Relaxed surfaces of AgHo2O4 (Cmce)

Miller indices refer to the conventional cell with roughly a = 11.7 Å, b = 5.7 Å, c = 5.7 Å. A slab's termination, or an adsorbate's site, needn't be the most stable one. Unless it was free, the lattice is the bulk crystal's, which may come from another functional.

A (311) slab with N added as an adsorbate (6 Ag, 12 Ho, 1 N and 24 O atoms, net moment 1 μB), relaxed in RPBE with the first 27 atoms held:
43
Lattice="8.1912 0 0 2.0388 8.5351 0 0 0 23.8672" pbc="T T F"
O 4.298 7.772 6.852
O 8.233 2.306 7.194
O 4.082 2.353 7.242
O 1.95 6.458 7.435
Ag 8.074 5.901 7.581
Ag 3.967 5.967 7.736
Ho 6.181 2.891 7.836
Ho 0.252 0.134 7.91
Ho 3.884 0.282 7.914
Ho 2.021 3.135 7.958
O 6.002 5.359 8.039
O 6.177 0.663 8.456
O 2.054 1.171 8.878
O 3.421 4.547 9.181
O 8.938 4.339 9.411
O 6.268 3.342 9.98
O 6.035 7.99 9.973
O 2.158 7.968 10.097
Ho 6.088 5.704 10.395
Ho 6.129 0.111 10.707
Ag 4.09 2.948 10.684
Ag 8.185 2.948 10.684
Ho 2.05 5.785 10.66
Ho 2.091 0.191 10.972
O 8.061 6.463 11.27
O 1.911 2.554 11.387
O 4.183 6.441 11.394
O 7.434 1.472 11.989
O 4.727 1.298 12.14
O 6.093 4.832 12.573
O 2.057 5.22 12.899
Ho 6.103 2.742 13.237
O 1.893 0.519 13.405
Ho 8.078 5.528 13.397
Ho 4.197 5.604 13.435
Ho 1.985 2.817 13.498
Ag 4.033 0.39 14.1
O 4.062 3.547 14.078
O 8.146 3.484 14.068
Ag 10.207 8.454 14.121
O 6.498 6.39 15.009
O 8.535 7.243 14.953
N 7.206 7.501 15.238

A (311) slab (6 Ag, 12 Ho and 24 O atoms), relaxed in RPBE with the first 27 atoms held:
42
Lattice="8.1912 0 0 2.0388 8.5351 0 0 0 23.8672" pbc="T T F"
O 4.298 7.772 6.852
O 8.233 2.306 7.194
O 4.082 2.353 7.242
O 1.95 6.458 7.435
Ag 8.074 5.901 7.581
Ag 3.967 5.967 7.736
Ho 6.181 2.891 7.836
Ho 0.252 0.134 7.91
Ho 3.884 0.282 7.914
Ho 2.021 3.135 7.958
O 6.002 5.359 8.039
O 6.177 0.663 8.456
O 2.054 1.171 8.878
O 3.421 4.547 9.181
O 8.938 4.339 9.411
O 6.268 3.342 9.98
O 6.035 7.99 9.973
O 2.158 7.968 10.097
Ho 6.088 5.704 10.395
Ho 6.129 0.111 10.707
Ag 4.09 2.948 10.684
Ag 8.185 2.948 10.684
Ho 2.05 5.785 10.66
Ho 2.091 0.191 10.972
O 8.061 6.463 11.27
O 1.911 2.554 11.387
O 4.183 6.441 11.394
O 7.431 1.559 11.955
O 4.757 1.352 12.183
O 6.124 4.728 12.491
O 2.001 5.234 12.911
O 2.179 0.541 13.333
Ho 6.155 2.764 13.411
Ho 1.999 3.004 13.532
Ho 4.295 5.618 13.455
Ho 7.925 5.764 13.458
Ag 6.251 8.468 13.627
Ag 0.103 0 13.769
O 8.266 7.98 13.925
O 4.097 3.546 14.128
O 8.138 3.59 14.17
O 5.918 6.664 14.513

A (311) slab with O added as an adsorbate (6 Ag, 12 Ho and 25 O atoms), relaxed in RPBE with the first 27 atoms held:
43
Lattice="8.1912 0 0 2.0388 8.5351 0 0 0 23.8672" pbc="T T F"
O 4.298 7.772 6.852
O 8.233 2.306 7.194
O 4.082 2.353 7.242
O 1.95 6.458 7.435
Ag 8.074 5.901 7.581
Ag 3.967 5.967 7.736
Ho 6.181 2.891 7.836
Ho 0.252 0.134 7.91
Ho 3.884 0.282 7.914
Ho 2.021 3.135 7.958
O 6.002 5.359 8.039
O 6.177 0.663 8.456
O 2.054 1.171 8.878
O 3.421 4.547 9.181
O 8.938 4.339 9.411
O 6.268 3.342 9.98
O 6.035 7.99 9.973
O 2.158 7.968 10.097
Ho 6.088 5.704 10.395
Ho 6.129 0.111 10.707
Ag 4.09 2.948 10.684
Ag 8.185 2.948 10.684
Ho 2.05 5.785 10.66
Ho 2.091 0.191 10.972
O 8.061 6.463 11.27
O 1.911 2.554 11.387
O 4.183 6.441 11.394
O 7.428 1.555 11.971
O 4.77 1.288 12.192
O 6.145 4.853 12.624
O 1.992 5.179 12.853
O 2.055 0.56 13.318
Ho 6.151 2.796 13.38
Ho 8.088 5.702 13.396
Ho 1.968 2.868 13.542
Ho 4.146 5.58 13.485
Ag 6.096 8.511 13.739
Ag 2.018 8.441 13.942
O 4.058 3.488 14.071
O 8.083 7.772 14.147
O 8.142 3.548 14.173
O 5.321 6.956 15.029
O 3.948 6.921 15.305

A (311) slab with O added as an adsorbate (6 Ag, 12 Ho and 25 O atoms), relaxed in RPBE with the first 27 atoms held:
43
Lattice="8.1912 0 0 2.0388 8.5351 0 0 0 23.8672" pbc="T T F"
O 4.298 7.772 6.852
O 8.233 2.306 7.194
O 4.082 2.353 7.242
O 1.95 6.458 7.435
Ag 8.074 5.901 7.581
Ag 3.967 5.967 7.736
Ho 6.181 2.891 7.836
Ho 0.252 0.134 7.91
Ho 3.884 0.282 7.914
Ho 2.021 3.135 7.958
O 6.002 5.359 8.039
O 6.177 0.663 8.456
O 2.054 1.171 8.878
O 3.421 4.547 9.181
O 8.938 4.339 9.411
O 6.268 3.342 9.98
O 6.035 7.99 9.973
O 2.158 7.968 10.097
Ho 6.088 5.704 10.395
Ho 6.129 0.111 10.707
Ag 4.09 2.948 10.684
Ag 8.185 2.948 10.684
Ho 2.05 5.785 10.66
Ho 2.091 0.191 10.972
O 8.061 6.463 11.27
O 1.911 2.554 11.387
O 4.183 6.441 11.394
O 7.418 1.557 11.956
O 4.739 1.31 12.169
O 6.132 4.784 12.495
O 2.01 5.231 12.922
O 2.044 0.579 13.327
Ho 6.152 2.787 13.383
Ho 8.009 5.719 13.444
Ho 1.977 2.938 13.529
Ho 4.265 5.582 13.493
Ag 4.075 0.017 13.698
Ag 10.191 8.515 13.83
O 8.111 7.892 14.031
O 4.072 3.496 14.071
O 8.135 3.558 14.144
O 6.047 5.909 15.041
O 5.283 7.109 14.983

A (311) slab with O added as an adsorbate (6 Ag, 12 Ho and 25 O atoms), relaxed in RPBE with the first 27 atoms held:
43
Lattice="8.1912 0 0 2.0388 8.5351 0 0 0 23.8672" pbc="T T F"
O 4.298 7.772 6.852
O 8.233 2.306 7.194
O 4.082 2.353 7.242
O 1.95 6.458 7.435
Ag 8.074 5.901 7.581
Ag 3.967 5.967 7.736
Ho 6.181 2.891 7.836
Ho 0.252 0.134 7.91
Ho 3.884 0.282 7.914
Ho 2.021 3.135 7.958
O 6.002 5.359 8.039
O 6.177 0.663 8.456
O 2.054 1.171 8.878
O 3.421 4.547 9.181
O 8.938 4.339 9.411
O 6.268 3.342 9.98
O 6.035 7.99 9.973
O 2.158 7.968 10.097
Ho 6.088 5.704 10.395
Ho 6.129 0.111 10.707
Ag 4.09 2.948 10.684
Ag 8.185 2.948 10.684
Ho 2.05 5.785 10.66
Ho 2.091 0.191 10.972
O 8.061 6.463 11.27
O 1.911 2.554 11.387
O 4.183 6.441 11.394
O 7.435 1.54 11.958
O 4.734 1.349 12.176
O 6.133 4.669 12.487
O 2.002 5.186 12.885
O 2.169 0.575 13.271
Ho 6.17 2.666 13.449
Ho 4.324 5.566 13.444
Ho 2.002 3.014 13.523
Ho 7.911 5.668 13.49
Ag 4.116 0.061 13.761
O 4.094 3.502 14.13
Ag 2.498 8.287 14.05
O 8.141 3.591 14.185
O 5.971 6.638 14.439
O 5.965 0.247 14.624
O 8.814 7.592 14.615

A (311) slab with O added as an adsorbate (6 Ag, 12 Ho and 25 O atoms), relaxed in RPBE with the first 27 atoms held:
43
Lattice="8.1912 0 0 2.0388 8.5351 0 0 0 23.8672" pbc="T T F"
O 4.298 7.772 6.852
O 8.233 2.306 7.194
O 4.082 2.353 7.242
O 1.95 6.458 7.435
Ag 8.074 5.901 7.581
Ag 3.967 5.967 7.736
Ho 6.181 2.891 7.836
Ho 0.252 0.134 7.91
Ho 3.884 0.282 7.914
Ho 2.021 3.135 7.958
O 6.002 5.359 8.039
O 6.177 0.663 8.456
O 2.054 1.171 8.878
O 3.421 4.547 9.181
O 8.938 4.339 9.411
O 6.268 3.342 9.98
O 6.035 7.99 9.973
O 2.158 7.968 10.097
Ho 6.088 5.704 10.395
Ho 6.129 0.111 10.707
Ag 4.09 2.948 10.684
Ag 8.185 2.948 10.684
Ho 2.05 5.785 10.66
Ho 2.091 0.191 10.972
O 8.061 6.463 11.27
O 1.911 2.554 11.387
O 4.183 6.441 11.394
O 7.44 1.566 11.947
O 4.724 1.36 12.176
O 6.151 4.73 12.513
O 1.976 5.205 12.916
O 2.183 0.521 13.327
Ho 6.123 2.699 13.421
Ho 4.301 5.608 13.448
Ho 7.925 5.858 13.428
Ho 2.077 2.913 13.537
Ag 6.227 8.472 13.618
O 8.24 8.016 13.819
Ag 0.099 0.068 13.876
O 4.09 3.525 14.109
O 8.25 3.681 14.256
O 5.918 6.664 14.506
O 7.773 2.443 14.961

A (311) slab with CO added as an adsorbate (6 Ag, 1 C, 12 Ho and 25 O atoms), relaxed in RPBE with the first 27 atoms held:
44
Lattice="8.1912 0 0 2.0388 8.5351 0 0 0 23.8672" pbc="T T F"
O 4.298 7.772 6.852
O 8.233 2.306 7.194
O 4.082 2.353 7.242
O 1.95 6.458 7.435
Ag 8.074 5.901 7.581
Ag 3.967 5.967 7.736
Ho 6.181 2.891 7.836
Ho 0.252 0.134 7.91
Ho 3.884 0.282 7.914
Ho 2.021 3.135 7.958
O 6.002 5.359 8.039
O 6.177 0.663 8.456
O 2.054 1.171 8.878
O 3.421 4.547 9.181
O 8.938 4.339 9.411
O 6.268 3.342 9.98
O 6.035 7.99 9.973
O 2.158 7.968 10.097
Ho 6.088 5.704 10.395
Ho 6.129 0.111 10.707
Ag 4.09 2.948 10.684
Ag 8.185 2.948 10.684
Ho 2.05 5.785 10.66
Ho 2.091 0.191 10.972
O 8.061 6.463 11.27
O 1.911 2.554 11.387
O 4.183 6.441 11.394
O 7.442 1.574 11.942
O 4.729 1.298 12.175
O 6.179 4.774 12.507
O 1.938 5.164 12.948
O 2.292 0.489 13.262
Ho 6.046 2.736 13.255
Ho 4.274 5.672 13.449
Ho 7.979 5.824 13.437
Ho 2.216 2.818 13.569
Ag 6.234 8.427 13.644
O 4.142 3.557 14.042
O 8.198 7.895 14.014
O 7.924 3.572 14.506
O 5.85 6.669 14.561
Ag 7.128 0.807 15.21
C 8.268 2.567 15.341
O 1.272 2.551 15.743

A (311) slab with CO added as an adsorbate (6 Ag, 1 C, 12 Ho and 25 O atoms), relaxed in RPBE with the first 27 atoms held:
44
Lattice="8.1912 0 0 2.0388 8.5351 0 0 0 23.8672" pbc="T T F"
O 4.298 7.772 6.852
O 8.233 2.306 7.194
O 4.082 2.353 7.242
O 1.95 6.458 7.435
Ag 8.074 5.901 7.581
Ag 3.967 5.967 7.736
Ho 6.181 2.891 7.836
Ho 0.252 0.134 7.91
Ho 3.884 0.282 7.914
Ho 2.021 3.135 7.958
O 6.002 5.359 8.039
O 6.177 0.663 8.456
O 2.054 1.171 8.878
O 3.421 4.547 9.181
O 8.938 4.339 9.411
O 6.268 3.342 9.98
O 6.035 7.99 9.973
O 2.158 7.968 10.097
Ho 6.088 5.704 10.395
Ho 6.129 0.111 10.707
Ag 4.09 2.948 10.684
Ag 8.185 2.948 10.684
Ho 2.05 5.785 10.66
Ho 2.091 0.191 10.972
O 8.061 6.463 11.27
O 1.911 2.554 11.387
O 4.183 6.441 11.394
O 4.812 1.39 12.02
O 7.644 1.462 11.992
O 5.957 4.59 12.496
O 2.083 5.131 12.939
Ho 6.27 2.541 13.231
Ho 4.287 5.641 13.379
Ho 1.718 2.92 13.495
Ho 7.829 5.863 13.506
O 2.086 0.645 13.684
O 8.025 3.657 14.143
O 8.334 7.98 14.206
Ag 2.166 8.51 14.229
O 5.902 6.636 14.31
Ag 4.131 0.182 14.49
O 3.946 3.174 14.568
C 4.232 2.149 15.33
O 4.499 2.081 16.51

A (311) slab with CO added as an adsorbate (6 Ag, 1 C, 12 Ho and 25 O atoms), relaxed in RPBE with the first 27 atoms held:
44
Lattice="8.1912 0 0 2.0388 8.5351 0 0 0 23.8672" pbc="T T F"
O 4.298 7.772 6.852
O 8.233 2.306 7.194
O 4.082 2.353 7.242
O 1.95 6.458 7.435
Ag 8.074 5.901 7.581
Ag 3.967 5.967 7.736
Ho 6.181 2.891 7.836
Ho 0.252 0.134 7.91
Ho 3.884 0.282 7.914
Ho 2.021 3.135 7.958
O 6.002 5.359 8.039
O 6.177 0.663 8.456
O 2.054 1.171 8.878
O 3.421 4.547 9.181
O 8.938 4.339 9.411
O 6.268 3.342 9.98
O 6.035 7.99 9.973
O 2.158 7.968 10.097
Ho 6.088 5.704 10.395
Ho 6.129 0.111 10.707
Ag 4.09 2.948 10.684
Ag 8.185 2.948 10.684
Ho 2.05 5.785 10.66
Ho 2.091 0.191 10.972
O 8.061 6.463 11.27
O 1.911 2.554 11.387
O 4.183 6.441 11.394
O 7.432 1.559 11.963
O 4.755 1.347 12.193
O 6.123 4.728 12.499
O 2 5.236 12.902
O 2.177 0.531 13.329
Ho 6.154 2.747 13.44
Ho 1.999 3.009 13.526
Ho 4.298 5.618 13.452
Ho 7.927 5.757 13.451
Ag 6.249 8.458 13.629
Ag 2.146 8.517 13.766
O 8.269 7.964 13.932
O 4.08 3.554 14.13
O 8.153 3.601 14.18
O 5.914 6.661 14.531
C 6.135 1.966 16.104
O 6.153 1.763 17.223

A (311) slab with CO added as an adsorbate (6 Ag, 1 C, 12 Ho and 25 O atoms), relaxed in RPBE with the first 27 atoms held:
44
Lattice="8.1912 0 0 2.0388 8.5351 0 0 0 23.8672" pbc="T T F"
O 4.298 7.772 6.852
O 8.233 2.306 7.194
O 4.082 2.353 7.242
O 1.95 6.458 7.435
Ag 8.074 5.901 7.581
Ag 3.967 5.967 7.736
Ho 6.181 2.891 7.836
Ho 0.252 0.134 7.91
Ho 3.884 0.282 7.914
Ho 2.021 3.135 7.958
O 6.002 5.359 8.039
O 6.177 0.663 8.456
O 2.054 1.171 8.878
O 3.421 4.547 9.181
O 8.938 4.339 9.411
O 6.268 3.342 9.98
O 6.035 7.99 9.973
O 2.158 7.968 10.097
Ho 6.088 5.704 10.395
Ho 6.129 0.111 10.707
Ag 4.09 2.948 10.684
Ag 8.185 2.948 10.684
Ho 2.05 5.785 10.66
Ho 2.091 0.191 10.972
O 8.061 6.463 11.27
O 1.911 2.554 11.387
O 4.183 6.441 11.394
O 7.398 1.573 11.917
O 4.595 1.321 12.202
O 6.127 4.766 12.457
O 2.022 5.303 12.927
Ho 6.157 2.787 13.354
Ho 7.924 5.759 13.428
Ho 4.343 5.713 13.481
Ho 2.034 3.195 13.552
O 4.083 8.366 13.641
O 8.251 8.058 13.726
Ag 6.272 8.387 13.674
O 8.121 3.64 14.108
O 4.144 3.657 14.089
O 6.09 6.57 14.591
C 1.573 0.468 14.729
Ag 9.817 8.518 14.976
O 2.217 1.406 15.234
